Relaxed structures: R-3m Sr3V2O8(0001) on R-3m Ba3V2O8(0001)

1 cell of Sr3V2O8(0001) on 1 of Ba3V2O8(0001), with [2-1-10] along [1-210]; the film is strained by +3.1% and +3.1% in the plane and −1.7% along its normal. The learned potential PET-MAD placed the film on the substrate, for up to three pairs of terminations. DFT then relaxed up to 6 Å on each side of the interface, with the rest of the substrate held and the rest of the film rigid, and the same atoms of each slab alone.

The interface (9 Ba, 48 O, 9 Sr and 12 V atoms), relaxed in r2SCAN+rVV10:
78
Lattice="5.7508 0 0 -2.8754 4.9803 0 0 0 53.76" pbc="T T F"
Ba -2.87 4.979 7.264
O 2.853 0.064 7.712
O 4.268 2.442 7.722
O 1.503 2.477 7.726
V 2.876 1.658 8.313
O 2.874 4.974 9.73
Ba 0.001 3.327 9.803
O 2.877 1.642 10.025
V 0 0 11.441
O 0 1.615 12.007
O -1.476 4.173 12.007
O 1.476 4.173 12.007
Ba 2.875 1.66 12.582
Ba 0 3.32 14.213
O 1.399 0.808 14.787
O 4.352 0.808 14.787
O 2.875 3.365 14.787
V 0 0 15.371
O 0 3.32 16.816
Ba 2.875 1.66 16.945
O 0 0 17.074
V 0 3.32 18.519
O -1.399 2.512 19.102
O 1.399 2.512 19.102
O 0 4.936 19.102
Ba 0 0 19.677
Ba 2.875 1.66 21.308
O 0 1.705 21.883
O -1.399 4.128 21.883
O 1.399 4.128 21.883
V 0 3.321 22.458
O 2.874 1.683 23.93
Ba 2.875 4.97 24.038
O 0.001 3.331 24.152
V 2.874 1.663 25.628
O 1.494 0.818 26.196
O 4.299 0.891 26.194
O 2.836 3.274 26.219
Ba -0.009 3.311 26.762
Sr 0.001 0.004 28.238
O 3.091 0.068 28.81
O 1.351 2.282 28.902
O 4.159 2.681 28.953
V 2.863 1.654 29.436
O 2.767 4.857 30.626
Sr 0.048 3.466 30.862
O 2.808 1.488 31.109
V 5.718 0.001 32.305
O -0.24 1.641 32.795
O 1.563 3.993 32.905
O -1.393 4.366 32.85
Sr 2.847 1.677 33.489
Sr -0.029 3.337 34.808
O 4.204 0.614 35.44
O 1.251 1.031 35.444
O 3.088 3.381 35.445
V 5.722 0.016 35.998
O -0.031 3.335 37.212
Sr 2.85 1.676 37.448
O 5.719 0.016 37.684
V -0.029 3.336 38.898
O -1.299 2.311 39.454
O 1.495 2.748 39.453
O -0.28 4.949 39.453
Sr 5.722 0.017 40.088
Sr 2.846 1.677 41.408
O 0.176 1.711 42.023
O -1.542 3.974 42.029
O 1.277 4.325 42.026
V -0.03 3.336 42.545
O 2.863 1.659 43.801
Sr 5.717 0.031 44.121
O -0.027 3.324 44.226
V 2.849 1.678 45.491
O 1.681 0.547 46.043
O 2.446 3.256 46.032
O 4.409 1.238 46.058
Sr -0.025 3.342 46.499

The strained slab of R-3m Sr3V2O8(0001) alone (24 O, 9 Sr and 6 V atoms), relaxed in r2SCAN+rVV10:
39
Lattice="5.7508 0 0 -2.8754 4.9803 0 0 0 32" pbc="T T F"
Sr 0.096 0.082 6.977
O 3.335 0.232 7.167
O 1.372 2.196 7.416
O -1.649 2.906 7.584
V 2.929 1.703 7.946
O 2.64 4.841 9.215
Sr 0.153 3.591 9.326
O 2.82 1.345 9.605
V 5.709 0.008 10.888
O -0.216 1.651 11.351
O -1.392 4.358 11.367
O 1.567 3.999 11.498
Sr 2.833 1.673 12.016
Sr -0.043 3.333 13.336
O 4.19 0.611 13.968
O 1.238 1.028 13.971
O 3.075 3.378 13.973
V 5.709 0.013 14.526
O -0.045 3.332 15.739
Sr 2.836 1.673 15.976
O 5.705 0.013 16.212
V -0.042 3.333 17.426
O -1.313 2.308 17.982
O 1.481 2.744 17.981
O -0.294 4.946 17.98
Sr 5.709 0.013 18.616
Sr 2.833 1.673 19.936
O 0.162 1.708 20.551
O -1.555 3.971 20.556
O 1.264 4.322 20.554
V -0.044 3.333 21.073
O 2.85 1.656 22.329
Sr 5.704 0.028 22.649
O -0.041 3.32 22.754
V 2.836 1.675 24.018
O 1.667 0.544 24.571
O 4.395 1.235 24.585
O 2.432 3.253 24.56
Sr -0.039 3.339 25.027
